Relaxed structures from a DFT study of Fe on W's site beside a vacancy of Se in free-standing monolayer 2H-WSe2

They can include metastable forms and reference structures, such as a clean host or a free molecule. Learned potentials proposed many of the starting structures, and made any amorphous part.

A slab (FeSe71W35, charge +2, net moment 2 μB), relaxed in r2SCAN+rVV10:
107
Lattice="19.7951 0 0 -9.8975 17.143 0 0 0 19" pbc="T T F"
Se 3.295 1.93 7.811
Se 16.499 1.93 7.811
Se -1.672 4.805 7.787
Se 1.671 4.804 7.787
Se -6.573 13.298 7.827
Se 6.573 13.299 7.828
Se 9.897 13.299 7.837
Se -8.23 16.134 7.794
Se 8.23 16.135 7.795
Se -4.936 16.185 7.831
Se 4.936 16.185 7.832
Se 6.598 1.919 7.857
Se 9.897 1.914 7.872
Se 13.196 1.919 7.858
Se 4.954 4.769 7.87
Se 8.249 4.764 7.877
Se 11.546 4.764 7.878
Se 14.84 4.769 7.871
Se -3.31 7.628 7.863
Se 0 7.63 7.862
Se 3.309 7.628 7.862
Se 6.602 7.616 7.87
Se 9.897 7.61 7.878
Se 13.192 7.616 7.87
Se -4.948 10.468 7.867
Se -1.65 10.483 7.858
Se 1.65 10.483 7.857
Se 4.947 10.468 7.867
Se 8.245 10.456 7.861
Se 11.549 10.456 7.861
Se -3.292 13.332 7.855
Se 0 13.339 7.861
Se 3.291 13.332 7.855
Se -1.648 16.201 7.86
Se 1.648 16.201 7.861
Se -0.001 1.777 8.12
W -1.674 2.978 9.449
W 1.673 2.977 9.449
Fe 9.898 16.822 9.352
W 3.292 0.011 9.465
W 6.585 0.013 9.516
W 9.897 0.008 9.532
W 13.209 0.013 9.517
W 16.502 0.011 9.466
W 4.93 2.852 9.518
W 8.241 2.858 9.539
W 11.553 2.858 9.54
W 14.864 2.852 9.52
W -3.281 5.717 9.528
W -0.001 5.677 9.498
W 3.28 5.716 9.528
W 6.597 5.719 9.541
W 9.897 5.71 9.547
W 13.197 5.719 9.542
W -1.659 8.579 9.524
W 1.658 8.579 9.524
W 4.954 8.567 9.537
W 8.245 8.567 9.541
W 11.549 8.566 9.541
W 14.84 8.567 9.537
W -3.298 11.432 9.528
W 0 11.431 9.527
W 3.297 11.432 9.528
W 6.603 11.425 9.526
W 9.897 11.413 9.521
W 13.191 11.425 9.526
W -8.215 14.26 9.483
W -4.957 14.283 9.509
W -1.652 14.294 9.525
W 1.652 14.294 9.525
W 4.957 14.283 9.51
W 8.215 14.261 9.483
Se 3.194 1.917 11.147
Se 16.601 1.917 11.148
Se -8.316 16.244 11.062
Se 8.317 16.244 11.062
Se 6.574 1.905 11.195
Se 9.897 1.905 11.204
Se 13.22 1.905 11.196
Se -1.619 4.759 11.2
Se 1.618 4.758 11.199
Se 4.935 4.755 11.189
Se 8.242 4.758 11.211
Se 11.551 4.759 11.211
Se 14.859 4.756 11.19
Se -3.296 7.62 11.197
Se 0 7.604 11.168
Se 3.295 7.62 11.197
Se 6.596 7.619 11.213
Se 9.897 7.617 11.211
Se 13.198 7.619 11.213
Se -4.949 10.481 11.196
Se -1.649 10.48 11.196
Se 1.648 10.48 11.196
Se 4.949 10.48 11.195
Se 8.249 10.477 11.2
Se 11.545 10.477 11.2
Se -6.598 13.338 11.187
Se -3.306 13.344 11.187
Se 0 13.341 11.191
Se 3.305 13.344 11.188
Se 6.598 13.339 11.187
Se 9.898 13.345 11.153
Se -4.98 16.202 11.163
Se -1.662 16.2 11.19
Se 1.661 16.2 11.19
Se 4.98 16.202 11.163

A slab (FeSe71W35, charge +2, net moment 4 μB), relaxed in r2SCAN+rVV10:
107
Lattice="19.7951 0 0 -9.8975 17.143 0 0 0 19" pbc="T T F"
Se 3.32 1.925 7.81
Se 16.483 1.923 7.815
Se -1.671 4.794 7.812
Se 1.672 4.794 7.808
Se -6.57 13.296 7.83
Se 6.565 13.291 7.834
Se 9.898 13.307 7.845
Se -8.206 16.139 7.796
Se 8.182 16.123 7.781
Se -4.923 16.18 7.827
Se 4.92 16.177 7.832
Se 6.606 1.924 7.864
Se 9.9 1.914 7.871
Se 13.192 1.921 7.862
Se 4.956 4.777 7.876
Se 8.251 4.768 7.881
Se 11.547 4.768 7.881
Se 14.843 4.773 7.876
Se -3.306 7.627 7.873
Se 0.001 7.619 7.878
Se 3.305 7.626 7.874
Se 6.602 7.62 7.878
Se 9.899 7.613 7.881
Se 13.194 7.618 7.878
Se -4.944 10.465 7.871
Se -1.649 10.477 7.869
Se 1.647 10.477 7.869
Se 4.942 10.464 7.872
Se 8.243 10.459 7.868
Se 11.551 10.46 7.869
Se -3.289 13.329 7.864
Se -0.001 13.333 7.864
Se 3.284 13.325 7.862
Se -1.646 16.198 7.864
Se 1.643 16.198 7.864
Se 0 1.727 8.247
Fe 9.869 16.686 9.358
W 3.339 0.028 9.471
W 6.588 0.009 9.521
W 9.896 0.009 9.535
W 13.202 0.008 9.521
W 16.465 0.018 9.473
W 4.936 2.86 9.525
W 8.253 2.859 9.542
W 11.549 2.86 9.542
W 14.857 2.856 9.525
W -1.708 2.962 9.474
W 1.72 2.964 9.47
W -3.285 5.722 9.541
W 0.001 5.676 9.521
W 3.286 5.719 9.541
W 6.6 5.722 9.548
W 13.199 5.719 9.548
W -1.655 8.574 9.538
W 1.655 8.576 9.538
W 4.951 8.568 9.546
W 8.25 8.568 9.547
W 11.547 8.569 9.547
W 14.842 8.568 9.546
W -6.595 11.425 9.532
W -3.299 11.428 9.536
W -0.002 11.431 9.536
W 3.297 11.427 9.537
W 6.595 11.421 9.533
W 9.895 11.418 9.526
W -8.2 14.268 9.486
W -4.958 14.285 9.514
W -1.645 14.291 9.53
W 1.645 14.291 9.531
W 4.948 14.277 9.514
W 8.2 14.269 9.486
W 9.898 5.714 9.551
Se 8.279 16.238 11.075
Se -8.305 16.258 11.058
Se 3.235 1.908 11.172
Se 6.586 1.908 11.196
Se 9.9 1.904 11.211
Se 13.212 1.906 11.198
Se 16.566 1.907 11.17
Se -1.631 4.754 11.216
Se 1.631 4.753 11.216
Se 4.944 4.761 11.2
Se 8.247 4.76 11.216
Se 11.551 4.761 11.215
Se 14.856 4.757 11.2
Se -3.297 7.622 11.211
Se 0 7.602 11.186
Se 3.296 7.62 11.21
Se 6.6 7.623 11.219
Se 9.899 7.618 11.218
Se 13.196 7.62 11.218
Se -4.947 10.479 11.206
Se -1.65 10.478 11.206
Se 1.647 10.48 11.206
Se 4.946 10.478 11.207
Se 8.249 10.48 11.206
Se 11.545 10.482 11.204
Se -6.597 13.339 11.193
Se -3.304 13.344 11.191
Se -0.001 13.339 11.202
Se 3.298 13.34 11.194
Se 6.593 13.335 11.192
Se 9.898 13.356 11.15
Se -4.965 16.196 11.176
Se -1.659 16.199 11.194
Se 1.656 16.199 11.195
Se 4.961 16.193 11.172

A slab (FeSe71W35, charge +2), relaxed in r2SCAN+rVV10:
107
Lattice="19.7951 0 0 -9.8975 17.143 0 0 0 19" pbc="T T F"
Se 3.276 1.92 7.796
Se 16.518 1.919 7.797
Se -1.666 4.759 7.797
Se 1.664 4.758 7.797
Se -6.597 13.327 7.837
Se -3.3 13.331 7.849
Se 3.3 13.331 7.85
Se 6.597 13.328 7.837
Se 9.897 13.321 7.832
Se -8.3 16.196 7.826
Se -4.955 16.192 7.833
Se 4.955 16.192 7.834
Se 8.3 16.197 7.828
Se -0.001 1.805 7.918
Se 6.587 1.915 7.855
Se 9.897 1.911 7.86
Se 13.207 1.915 7.856
Se 4.944 4.76 7.859
Se 8.247 4.762 7.87
Se 11.548 4.762 7.87
Se 14.85 4.76 7.861
Se -3.308 7.615 7.856
Se -0.001 7.61 7.858
Se 3.307 7.615 7.855
Se 6.601 7.615 7.867
Se 9.897 7.615 7.87
Se 13.193 7.615 7.867
Se -4.955 10.473 7.862
Se -1.653 10.473 7.857
Se 1.652 10.474 7.857
Se 4.954 10.474 7.862
Se 8.249 10.47 7.861
Se 11.546 10.469 7.861
Se 0 13.335 7.854
Se -1.652 16.196 7.856
Se 1.652 16.196 7.857
W -1.631 2.88 9.442
W 1.63 2.879 9.442
Fe 9.9 17.064 9.358
W 3.26 0.014 9.471
W 6.579 0.013 9.511
W 9.897 0.008 9.524
W 13.215 0.013 9.513
W 16.533 0.014 9.472
W 4.914 2.843 9.52
W 14.881 2.843 9.522
W 8.241 2.853 9.529
W 11.553 2.853 9.53
W -3.281 5.7 9.516
W -0.001 5.659 9.489
W 3.28 5.7 9.515
W 6.589 5.71 9.534
W 9.897 5.712 9.538
W 13.204 5.71 9.535
W -1.654 8.562 9.52
W 1.653 8.562 9.519
W 4.949 8.566 9.529
W 8.248 8.571 9.534
W 11.546 8.571 9.535
W 14.845 8.566 9.53
W -3.304 11.431 9.523
W 0 11.428 9.521
W 3.303 11.431 9.523
W 6.607 11.437 9.523
W 9.897 11.436 9.521
W 13.187 11.436 9.523
W -8.254 14.3 9.487
W -4.96 14.289 9.506
W -1.655 14.286 9.518
W 1.654 14.286 9.518
W 4.96 14.29 9.507
W 8.254 14.3 9.488
Se -8.372 16.307 11.046
Se 8.373 16.309 11.046
Se 3.199 1.899 11.147
Se 16.596 1.899 11.148
Se 6.571 1.902 11.186
Se 9.897 1.903 11.197
Se 13.223 1.902 11.187
Se -1.609 4.703 11.167
Se 1.609 4.703 11.166
Se 4.928 4.753 11.184
Se 8.241 4.755 11.199
Se 11.552 4.755 11.2
Se 14.866 4.753 11.186
Se -3.292 7.606 11.189
Se 0 7.586 11.166
Se 3.291 7.606 11.188
Se 6.595 7.617 11.2
Se 9.897 7.619 11.204
Se 13.199 7.617 11.201
Se -4.954 10.483 11.191
Se -1.65 10.471 11.186
Se 1.65 10.471 11.186
Se 4.953 10.482 11.19
Se 8.25 10.485 11.195
Se 11.544 10.485 11.195
Se -3.311 13.342 11.183
Se 0 13.336 11.185
Se 3.311 13.342 11.184
Se -6.616 13.362 11.177
Se 6.615 13.362 11.178
Se 9.898 13.363 11.169
Se -4.991 16.203 11.158
Se -1.663 16.195 11.179
Se 1.662 16.195 11.18
Se 4.991 16.203 11.159

A slab (FeSe71W35, net moment 2 μB), relaxed in r2SCAN+rVV10:
107
Lattice="19.7951 0 0 -9.8975 17.143 0 0 0 19" pbc="T T F"
Se 0 1.886 7.763
Se 3.267 1.924 7.822
Se 16.527 1.923 7.823
Se -1.666 4.793 7.79
Se 1.666 4.793 7.79
Se 0 7.651 7.847
Se -8.32 16.176 7.848
Se -4.959 16.184 7.843
Se 4.958 16.184 7.844
Se 8.318 16.176 7.846
Se 6.587 1.911 7.876
Se 9.897 1.91 7.895
Se 13.208 1.911 7.877
Se 4.95 4.762 7.875
Se 8.246 4.758 7.903
Se 11.548 4.758 7.903
Se 14.845 4.762 7.876
Se -3.308 7.626 7.874
Se 3.307 7.626 7.875
Se 6.599 7.611 7.898
Se 9.897 7.605 7.907
Se 13.196 7.611 7.898
Se -4.956 10.473 7.89
Se -1.655 10.49 7.876
Se 1.654 10.49 7.876
Se 4.955 10.473 7.89
Se 8.245 10.452 7.898
Se 11.55 10.452 7.898
Se -6.606 13.323 7.86
Se -3.306 13.336 7.88
Se 0 13.343 7.879
Se 3.305 13.336 7.88
Se 6.605 13.323 7.861
Se 9.897 13.272 7.853
Se -1.654 16.199 7.883
Se 1.654 16.199 7.883
Fe -0.002 0.078 9.377
W -1.529 2.905 9.4
W 1.528 2.905 9.4
W 3.267 0.007 9.47
W 6.569 0.004 9.533
W 13.225 0.004 9.533
W 16.528 0.007 9.471
W 4.91 2.855 9.522
W 14.884 2.855 9.523
W -3.279 5.703 9.524
W 0 5.707 9.473
W 3.278 5.703 9.524
W -1.65 8.576 9.53
W 1.65 8.576 9.53
W -3.304 11.432 9.546
W 0 11.436 9.541
W 3.304 11.432 9.547
W 8.282 14.236 9.516
W 11.512 14.236 9.516
W -4.971 14.296 9.53
W -1.655 14.292 9.543
W 1.655 14.292 9.543
W 4.971 14.296 9.53
W 9.897 0.004 9.551
W 8.233 2.849 9.559
W 11.561 2.849 9.559
W 6.585 5.706 9.559
W 9.897 5.703 9.572
W 13.209 5.706 9.56
W -4.945 8.567 9.555
W 4.945 8.567 9.555
W 8.244 8.556 9.569
W 11.55 8.556 9.569
W -6.6 11.434 9.553
W 6.6 11.434 9.553
W 9.897 11.409 9.557
Se -8.39 16.303 11.034
Se 8.389 16.302 11.036
Se 3.134 1.92 11.115
Se 16.66 1.92 11.116
Se 6.548 1.9 11.204
Se 9.897 1.9 11.22
Se 13.246 1.9 11.204
Se -1.58 4.709 11.154
Se 1.579 4.709 11.154
Se 4.911 4.742 11.202
Se 8.234 4.749 11.228
Se 11.561 4.749 11.228
Se 14.883 4.743 11.202
Se -3.279 7.601 11.201
Se 0 7.596 11.172
Se 3.278 7.6 11.201
Se 6.584 7.608 11.229
Se 9.897 7.607 11.237
Se 13.211 7.608 11.229
Se -4.948 10.48 11.217
Se -1.649 10.476 11.204
Se 1.648 10.476 11.204
Se 4.947 10.479 11.217
Se 8.241 10.469 11.225
Se 11.554 10.469 11.225
Se -3.316 13.347 11.201
Se 0 13.341 11.207
Se 3.315 13.347 11.201
Se 9.897 13.319 11.217
Se -6.619 13.359 11.207
Se 6.619 13.359 11.207
Se -5.01 16.212 11.178
Se -1.671 16.199 11.203
Se 1.67 16.199 11.203
Se 5.009 16.212 11.179

A slab (FeSe71W35), relaxed in r2SCAN+rVV10:
107
Lattice="19.7951 0 0 -9.8975 17.143 0 0 0 19" pbc="T T F"
Se 3.263 1.929 7.825
Se 16.531 1.929 7.825
Se -1.653 4.759 7.797
Se 1.652 4.758 7.797
Se 0 7.635 7.839
Se -6.588 13.319 7.833
Se 6.588 13.319 7.833
Se 9.897 13.311 7.82
Se -8.261 16.176 7.787
Se -4.944 16.191 7.829
Se 4.943 16.191 7.829
Se 8.261 16.176 7.787
Se -0.001 1.733 7.86
Se 6.588 1.915 7.863
Se 9.897 1.914 7.883
Se 13.207 1.915 7.863
Se 4.946 4.76 7.869
Se 8.245 4.761 7.889
Se 11.549 4.761 7.889
Se 14.848 4.76 7.869
Se -3.303 7.611 7.863
Se 3.302 7.61 7.863
Se 6.598 7.612 7.879
Se 9.897 7.61 7.887
Se 13.196 7.613 7.879
Se -4.949 10.468 7.868
Se -1.652 10.481 7.858
Se 1.651 10.481 7.858
Se 4.949 10.468 7.868
Se 8.245 10.463 7.867
Se 11.549 10.463 7.867
Se -3.296 13.333 7.856
Se 0 13.339 7.862
Se 3.295 13.334 7.856
Se -1.649 16.2 7.865
Se 1.649 16.2 7.865
Fe 9.897 16.965 9.278
W -1.519 2.89 9.425
W 1.518 2.888 9.426
W 3.277 0.01 9.458
W 6.581 0.006 9.518
W 9.897 0.004 9.536
W 13.214 0.006 9.518
W 16.518 0.01 9.459
W 4.917 2.854 9.516
W 8.233 2.853 9.546
W 11.561 2.853 9.546
W 14.878 2.854 9.516
W -3.272 5.691 9.519
W -0.001 5.699 9.476
W 3.271 5.691 9.519
W 6.586 5.712 9.546
W 13.208 5.712 9.546
W -4.945 8.564 9.537
W -1.649 8.57 9.517
W 1.649 8.57 9.517
W 4.944 8.564 9.537
W 8.245 8.569 9.545
W 11.55 8.569 9.545
W -6.602 11.435 9.525
W -3.3 11.432 9.526
W 0 11.43 9.524
W 3.3 11.431 9.526
W 6.601 11.435 9.525
W 9.897 11.432 9.518
W -8.25 14.3 9.465
W -4.96 14.291 9.505
W -1.654 14.291 9.525
W 1.653 14.291 9.525
W 4.959 14.292 9.505
W 8.249 14.299 9.466
W 9.897 5.709 9.555
Se -8.38 16.317 11.003
Se 8.38 16.316 11.003
Se 3.148 1.918 11.117
Se 16.647 1.919 11.117
Se 9.897 13.373 11.149
Se 6.556 1.899 11.195
Se 9.897 1.903 11.206
Se 13.238 1.899 11.195
Se -1.576 4.705 11.166
Se 1.575 4.705 11.166
Se 4.915 4.745 11.192
Se 14.879 4.745 11.192
Se 8.236 4.756 11.213
Se 11.558 4.756 11.213
Se -3.281 7.597 11.187
Se 0 7.596 11.163
Se 3.28 7.597 11.187
Se 6.588 7.618 11.21
Se 9.897 7.62 11.213
Se 13.206 7.618 11.21
Se -4.95 10.482 11.192
Se -1.65 10.473 11.187
Se 1.649 10.473 11.187
Se 4.949 10.482 11.192
Se 8.25 10.491 11.195
Se 11.545 10.491 11.195
Se -3.313 13.344 11.183
Se 0 13.338 11.188
Se 3.313 13.344 11.183
Se -6.623 13.368 11.168
Se 6.622 13.368 11.168
Se -4.995 16.205 11.158
Se -1.666 16.196 11.19
Se 1.665 16.196 11.19
Se 4.994 16.206 11.158

A slab (FeSe71W35, net moment 2 μB), relaxed in r2SCAN+rVV10:
107
Lattice="19.7951 0 0 -9.8975 17.143 0 0 0 19" pbc="T T F"
Se -0.001 1.831 7.773
Se 3.282 1.922 7.83
Se 16.512 1.921 7.834
Se -1.663 4.767 7.796
Se 1.662 4.767 7.795
Se 0 7.633 7.847
Se -8.211 16.164 7.785
Se -4.923 16.188 7.843
Se 4.926 16.189 7.846
Se 8.219 16.166 7.796
Se 6.596 1.915 7.873
Se 9.897 1.914 7.893
Se 13.198 1.915 7.875
Se 4.954 4.764 7.873
Se 8.248 4.765 7.898
Se 11.546 4.765 7.898
Se 14.84 4.763 7.874
Se -3.305 7.614 7.871
Se 3.305 7.614 7.871
Se 6.601 7.618 7.891
Se 9.897 7.617 7.9
Se 13.193 7.618 7.891
Se -4.947 10.467 7.882
Se -1.651 10.479 7.87
Se 1.651 10.479 7.871
Se 4.946 10.468 7.884
Se 8.246 10.472 7.885
Se 11.548 10.471 7.884
Se -6.575 13.312 7.851
Se -3.29 13.33 7.871
Se 0 13.335 7.876
Se 3.291 13.331 7.873
Se 6.574 13.313 7.854
Se 9.897 13.336 7.85
Se -1.642 16.196 7.876
Se 1.643 16.196 7.877
Fe -0.004 0.076 9.384
W -1.532 2.88 9.412
W 1.531 2.878 9.411
W 3.304 0.006 9.475
W 6.597 0.005 9.531
W 9.897 0.004 9.548
W 13.198 0.005 9.533
W 16.491 0.007 9.482
W 4.924 2.859 9.523
W 14.87 2.859 9.525
W -3.279 5.693 9.523
W 0 5.691 9.476
W 3.278 5.693 9.522
W -4.944 8.563 9.549
W -1.649 8.565 9.526
W 1.648 8.565 9.527
W -6.596 11.431 9.543
W -3.296 11.428 9.54
W 0 11.426 9.537
W 3.296 11.428 9.542
W 6.596 11.432 9.544
W 9.897 11.442 9.537
W -8.224 14.295 9.489
W -4.949 14.291 9.522
W -1.649 14.289 9.54
W 1.649 14.289 9.541
W 4.949 14.291 9.525
W 8.224 14.295 9.49
W 8.237 2.856 9.556
W 11.557 2.857 9.557
W 6.589 5.715 9.555
W 9.897 5.714 9.566
W 13.204 5.715 9.555
W 4.943 8.563 9.55
W 8.245 8.575 9.56
W 11.549 8.575 9.56
Se 3.16 1.917 11.121
Se 16.633 1.92 11.124
Se -8.305 16.289 11.074
Se 8.302 16.291 11.081
Se 6.561 1.903 11.204
Se 9.897 1.905 11.217
Se 13.232 1.904 11.206
Se -1.582 4.693 11.157
Se 1.581 4.691 11.156
Se 4.918 4.748 11.2
Se 14.875 4.749 11.201
Se 8.237 4.759 11.223
Se 11.556 4.759 11.224
Se -3.28 7.593 11.197
Se 0 7.583 11.17
Se 3.279 7.592 11.197
Se 6.589 7.618 11.222
Se 9.897 7.624 11.227
Se 13.205 7.619 11.222
Se -4.944 10.477 11.208
Se -1.647 10.466 11.2
Se 1.646 10.466 11.201
Se 4.944 10.476 11.21
Se 8.251 10.494 11.213
Se 11.545 10.494 11.212
Se -3.305 13.34 11.199
Se 0 13.332 11.204
Se 3.305 13.34 11.2
Se -6.604 13.357 11.19
Se 6.605 13.359 11.192
Se 9.899 13.388 11.161
Se -4.97 16.208 11.175
Se -1.658 16.194 11.205
Se 1.657 16.195 11.206
Se 4.968 16.208 11.179

A slab (FeSe71W35, net moment 4 μB), relaxed in r2SCAN+rVV10:
107
Lattice="19.7951 0 0 -9.8975 17.143 0 0 0 19" pbc="T T F"
Se 3.299 1.921 7.809
Se 16.497 1.919 7.81
Se -1.67 4.818 7.787
Se 1.67 4.816 7.788
Se -6.576 13.297 7.831
Se 6.575 13.296 7.832
Se 9.897 13.278 7.84
Se -8.231 16.12 7.791
Se 8.229 16.118 7.792
Se -4.943 16.18 7.836
Se 4.942 16.179 7.837
Se 6.592 1.916 7.866
Se 9.898 1.911 7.88
Se 13.203 1.916 7.867
Se 4.948 4.77 7.873
Se 8.247 4.76 7.884
Se 11.548 4.76 7.884
Se 14.847 4.77 7.874
Se -3.307 7.637 7.864
Se 0 7.643 7.862
Se 3.306 7.637 7.864
Se 6.597 7.613 7.878
Se 9.897 7.606 7.885
Se 13.197 7.613 7.878
Se -4.946 10.469 7.872
Se -1.649 10.489 7.864
Se 1.648 10.489 7.864
Se 4.945 10.469 7.872
Se 8.242 10.45 7.871
Se 11.553 10.45 7.87
Se -3.293 13.333 7.863
Se 0 13.343 7.867
Se 3.292 13.333 7.864
Se -1.65 16.2 7.868
Se 1.65 16.2 7.869
Se -0.001 1.769 8.169
W -1.676 2.979 9.438
W 1.677 2.977 9.438
Fe 9.894 16.774 9.368
W 3.297 0.014 9.467
W 6.581 0.004 9.522
W 9.897 0.005 9.538
W 13.213 0.004 9.523
W 16.498 0.011 9.468
W 4.921 2.855 9.519
W 8.239 2.855 9.544
W 11.555 2.855 9.545
W 14.874 2.854 9.52
W -3.279 5.733 9.527
W 0 5.704 9.498
W 3.279 5.732 9.527
W 6.593 5.714 9.545
W 13.202 5.713 9.545
W -4.948 8.57 9.541
W -1.656 8.585 9.527
W 1.655 8.585 9.527
W 4.947 8.57 9.541
W 8.244 8.559 9.546
W 11.551 8.559 9.546
W -6.595 11.424 9.531
W -3.298 11.432 9.533
W 0 11.438 9.532
W 3.297 11.432 9.533
W 6.594 11.423 9.532
W 9.897 11.402 9.527
W 8.226 14.225 9.487
W 11.569 14.225 9.487
W -4.96 14.28 9.514
W -1.652 14.294 9.531
W 1.651 14.293 9.531
W 4.959 14.279 9.515
W 9.897 5.706 9.551
Se 3.192 1.906 11.147
Se 16.604 1.906 11.147
Se -8.321 16.23 11.067
Se 8.316 16.229 11.072
Se 6.565 1.903 11.193
Se 9.897 1.903 11.207
Se 13.23 1.903 11.194
Se -1.62 4.765 11.191
Se 1.62 4.764 11.191
Se 4.925 4.756 11.189
Se 8.239 4.755 11.212
Se 11.555 4.755 11.213
Se 14.87 4.756 11.19
Se -3.291 7.625 11.201
Se 0 7.613 11.173
Se 3.291 7.625 11.201
Se 6.591 7.615 11.212
Se 9.897 7.612 11.213
Se 13.204 7.615 11.212
Se -4.947 10.48 11.201
Se -1.648 10.484 11.198
Se 1.647 10.484 11.199
Se 4.946 10.479 11.201
Se 8.245 10.47 11.201
Se 11.549 10.47 11.201
Se -6.601 13.336 11.193
Se -3.308 13.344 11.19
Se -0.001 13.344 11.197
Se 3.307 13.343 11.191
Se 6.601 13.336 11.194
Se 9.898 13.323 11.163
Se -4.989 16.199 11.166
Se -1.665 16.199 11.194
Se 1.663 16.199 11.194
Se 4.988 16.198 11.167

A slab (FeSe71W35, charge +1, net moment 1 μB), relaxed in r2SCAN+rVV10:
107
Lattice="19.7951 0 0 -9.8975 17.143 0 0 0 19" pbc="T T F"
Se 0 1.793 7.842
Se 3.278 1.928 7.809
Se 16.517 1.928 7.809
Se -1.661 4.772 7.785
Se 1.66 4.771 7.785
Se 0 7.633 7.841
Se -6.586 13.317 7.835
Se 6.585 13.317 7.835
Se 9.897 13.311 7.836
Se -8.268 16.174 7.808
Se -4.939 16.187 7.824
Se 4.939 16.187 7.824
Se 8.268 16.174 7.808
Se 6.594 1.916 7.857
Se 9.897 1.915 7.876
Se 13.201 1.916 7.857
Se 4.953 4.764 7.862
Se 8.248 4.764 7.883
Se 11.546 4.764 7.883
Se 14.841 4.764 7.862
Se -3.306 7.616 7.86
Se 3.305 7.616 7.86
Se 6.601 7.615 7.877
Se 9.897 7.613 7.886
Se 13.194 7.615 7.877
Se -4.951 10.47 7.87
Se -1.652 10.481 7.857
Se 1.652 10.481 7.857
Se 4.951 10.469 7.87
Se 8.247 10.463 7.871
Se 11.548 10.463 7.871
Se -3.296 13.333 7.857
Se 0 13.338 7.861
Se 3.295 13.333 7.857
Se -1.648 16.199 7.861
Se 1.648 16.199 7.861
Fe 9.897 17.038 9.342
W -1.555 2.894 9.409
W 1.555 2.893 9.409
W 3.289 0.016 9.456
W 6.582 0.008 9.514
W 9.897 0.006 9.532
W 13.212 0.008 9.514
W 16.505 0.015 9.456
W 4.921 2.855 9.51
W 8.237 2.855 9.541
W 11.558 2.855 9.541
W 14.873 2.855 9.51
W -3.277 5.694 9.514
W 0 5.687 9.472
W 3.276 5.694 9.514
W 6.59 5.713 9.542
W 13.204 5.713 9.542
W -1.651 8.569 9.516
W 1.651 8.569 9.516
W 4.947 8.564 9.537
W 8.245 8.569 9.547
W 11.549 8.569 9.547
W 14.847 8.564 9.537
W -3.3 11.431 9.527
W 0 11.43 9.524
W 3.299 11.431 9.527
W 6.603 11.435 9.529
W 9.897 11.429 9.527
W 13.191 11.435 9.529
W -8.239 14.281 9.484
W -4.96 14.293 9.508
W -1.653 14.293 9.524
W 1.652 14.293 9.524
W 4.959 14.293 9.508
W 8.238 14.281 9.484
W 9.897 5.71 9.552
Se -8.349 16.302 11.032
Se 8.348 16.302 11.032
Se 3.16 1.921 11.116
Se 16.635 1.921 11.116
Se 6.561 1.902 11.19
Se 9.897 1.904 11.203
Se 13.234 1.902 11.19
Se -1.587 4.704 11.155
Se 1.586 4.704 11.156
Se 4.921 4.747 11.188
Se 14.874 4.747 11.188
Se 8.238 4.756 11.211
Se 11.557 4.756 11.211
Se -3.283 7.598 11.186
Se 0 7.59 11.16
Se 3.282 7.597 11.186
Se 6.589 7.616 11.212
Se 9.897 7.618 11.215
Se 13.205 7.616 11.211
Se -4.949 10.48 11.195
Se -1.649 10.472 11.188
Se 1.648 10.472 11.188
Se 4.948 10.48 11.195
Se 8.248 10.485 11.202
Se 11.546 10.485 11.202
Se -3.309 13.345 11.184
Se 0 13.338 11.188
Se 3.309 13.345 11.184
Se -6.609 13.36 11.182
Se 6.608 13.36 11.182
Se 9.897 13.364 11.163
Se -4.989 16.209 11.161
Se -1.664 16.199 11.187
Se 1.664 16.199 11.187
Se 4.988 16.209 11.161

A slab (FeSe71W35, charge +1, net moment 3 μB), relaxed in r2SCAN+rVV10:
107
Lattice="19.7951 0 0 -9.8975 17.143 0 0 0 19" pbc="T T F"
Se 3.319 1.927 7.801
Se 16.475 1.927 7.8
Se -1.671 4.789 7.803
Se 1.67 4.788 7.804
Se -6.566 13.296 7.827
Se 6.566 13.297 7.827
Se 9.897 13.315 7.846
Se -8.205 16.133 7.789
Se 8.205 16.133 7.788
Se -4.927 16.182 7.831
Se 4.926 16.182 7.831
Se 6.604 1.92 7.858
Se 9.897 1.915 7.872
Se 13.191 1.92 7.858
Se 4.955 4.774 7.872
Se 8.249 4.768 7.878
Se 11.545 4.768 7.878
Se 14.839 4.774 7.872
Se -3.307 7.626 7.866
Se 0 7.622 7.868
Se 3.306 7.625 7.866
Se 6.601 7.619 7.874
Se 9.897 7.616 7.881
Se 13.194 7.619 7.874
Se -4.945 10.467 7.871
Se -1.648 10.477 7.863
Se 1.648 10.477 7.863
Se 4.944 10.467 7.871
Se 8.245 10.463 7.865
Se 11.549 10.463 7.865
Se -3.288 13.328 7.857
Se 0 13.335 7.863
Se 3.287 13.328 7.857
Se -1.645 16.197 7.859
Se 1.644 16.198 7.859
Se -0.001 1.733 8.184
Fe 9.897 16.749 9.352
W 3.317 0.031 9.463
W 6.594 0.008 9.516
W 9.897 0.006 9.531
W 13.201 0.008 9.516
W 16.477 0.031 9.463
W 1.702 2.938 9.452
W 4.937 2.856 9.518
W 8.244 2.861 9.538
W 11.551 2.861 9.538
W 14.857 2.856 9.518
W 18.092 2.939 9.452
W -3.284 5.72 9.532
W -0.001 5.681 9.507
W 3.283 5.72 9.532
W 6.6 5.721 9.543
W 9.897 5.714 9.547
W 13.194 5.72 9.543
W -1.656 8.573 9.529
W 1.655 8.573 9.529
W 4.95 8.567 9.54
W 8.245 8.572 9.543
W 11.549 8.572 9.543
W 14.845 8.567 9.54
W -3.295 11.429 9.531
W 0 11.429 9.53
W 3.294 11.429 9.531
W 6.599 11.427 9.528
W 9.897 11.421 9.522
W 13.195 11.427 9.528
W -8.194 14.271 9.482
W -4.952 14.278 9.509
W -1.65 14.292 9.526
W 1.649 14.293 9.526
W 4.952 14.279 9.509
W 8.195 14.272 9.482
Se 9.897 13.364 11.143
Se -8.3 16.25 11.058
Se 8.3 16.251 11.057
Se 3.227 1.911 11.161
Se 6.581 1.905 11.192
Se 9.897 1.906 11.202
Se 13.214 1.905 11.192
Se 16.568 1.911 11.16
Se -1.626 4.742 11.194
Se 1.625 4.742 11.194
Se 4.938 4.758 11.19
Se 8.244 4.761 11.211
Se 11.55 4.761 11.211
Se 14.856 4.758 11.19
Se -3.295 7.617 11.202
Se 0 7.599 11.176
Se 3.294 7.617 11.202
Se 6.596 7.621 11.212
Se 9.897 7.621 11.21
Se 13.198 7.621 11.212
Se -4.947 10.48 11.197
Se -1.648 10.476 11.198
Se 1.647 10.476 11.198
Se 4.947 10.48 11.197
Se 8.25 10.485 11.2
Se 11.544 10.485 11.2
Se -6.593 13.339 11.189
Se -3.302 13.342 11.188
Se 0 13.34 11.192
Se 3.302 13.342 11.188
Se 6.593 13.34 11.189
Se -4.972 16.2 11.161
Se -1.659 16.198 11.19
Se 1.658 16.198 11.19
Se 4.971 16.2 11.161
